Relaxed point defects in Pt5Ge (C2/m)

Each is one defect in a periodic cell, named by the atoms that it adds and removes. Nearby atoms may have rearranged, and its site needn't be the most stable one. Unless it was free, the lattice is the bulk crystal's, which may come from another functional.

One interstitial F atom (FGe12Pt60), relaxed in LDA with the lattice free:
73
Lattice="-3.6434 3.8883 8.4154 -11.0109 0.0073 -0.0587 -8.2506 -11.6215 -0.0579" pbc="T T T"
Pt -13.846 -5.37 -0.064
Pt -13.918 -10.013 0.019
Pt -8.285 -9.963 0.007
Pt -11.067 -9.2 -0.042
Pt -5.619 -6.294 -0.035
Pt -8.355 -5.362 -0.035
Pt -2.778 -2.414 -0.01
Pt -11.021 -1.646 -0.034
Pt -5.683 -1.601 0.023
Pt -13.121 -7.725 1.229
Pt -10.365 -3.966 1.193
Pt -4.853 -3.925 1.185
Pt -1.967 0.028 1.187
Pt -7.604 -7.684 1.262
Pt -7.609 0.07 1.385
Ge -15.556 -7.717 1.648
Ge -12.797 -3.916 1.628
Ge -10.07 0.036 1.607
Ge -4.462 0.031 1.579
Ge -10.04 -7.724 1.655
Ge -7.286 -3.914 1.659
Pt -8.831 -2.015 2.624
Pt -14.321 -1.941 2.568
Pt -11.574 -1.911 2.627
Pt -19.788 -9.672 2.698
Pt -11.528 -9.628 2.658
Pt -17.057 -9.514 2.667
Pt -17.047 -5.884 2.674
Pt -11.536 -5.911 2.711
Pt -14.302 -5.748 2.722
Pt -6.066 -1.911 2.675
Pt -14.305 -9.695 2.753
Pt -8.788 -5.751 2.781
Pt -15.694 -3.79 3.993
Pt -12.949 -0.028 3.995
Pt -12.942 -7.762 4.102
Pt -12.922 -3.796 4.142
Pt -10.209 -3.823 4.063
Pt -10.168 -0.071 4.112
Pt -7.441 -0.06 4.072
Pt -4.662 -0.057 4.149
Pt -18.451 -7.718 4.182
Pt -7.433 -3.774 4.194
Pt -10.136 -7.75 4.283
Pt -15.612 -7.717 4.31
Pt -11.589 -5.762 5.545
Pt -17.098 -5.672 5.459
Pt -8.837 1.832 5.503
Pt -14.342 -5.604 5.573
Pt -8.81 -5.648 5.618
Pt -14.287 -1.976 5.56
Pt -8.776 -1.964 5.63
Pt -6.022 -1.866 5.637
Pt -11.538 -1.847 5.587
Pt -11.556 1.783 5.581
Pt -6.074 1.755 5.623
Pt -3.318 1.88 5.579
Ge -17.095 -7.726 6.582
Ge -15.793 -3.844 6.63
Ge -10.298 -3.825 6.631
Ge -13.046 -0.03 6.616
Pt -13.269 -7.729 6.747
Ge -7.542 0.003 6.73
Ge -10.848 -7.741 6.812
Pt -18.226 -3.815 7.111
Pt -12.733 -3.806 7.096
Pt -15.485 -0.042 7.074
Pt -9.986 -0.037 7.127
Pt -19.545 -7.747 7.165
F -15.45 -7.741 7.368
Pt -20.267 -5.3 8.314
Pt -14.765 -2.4 8.344
Pt -12.011 1.444 8.34
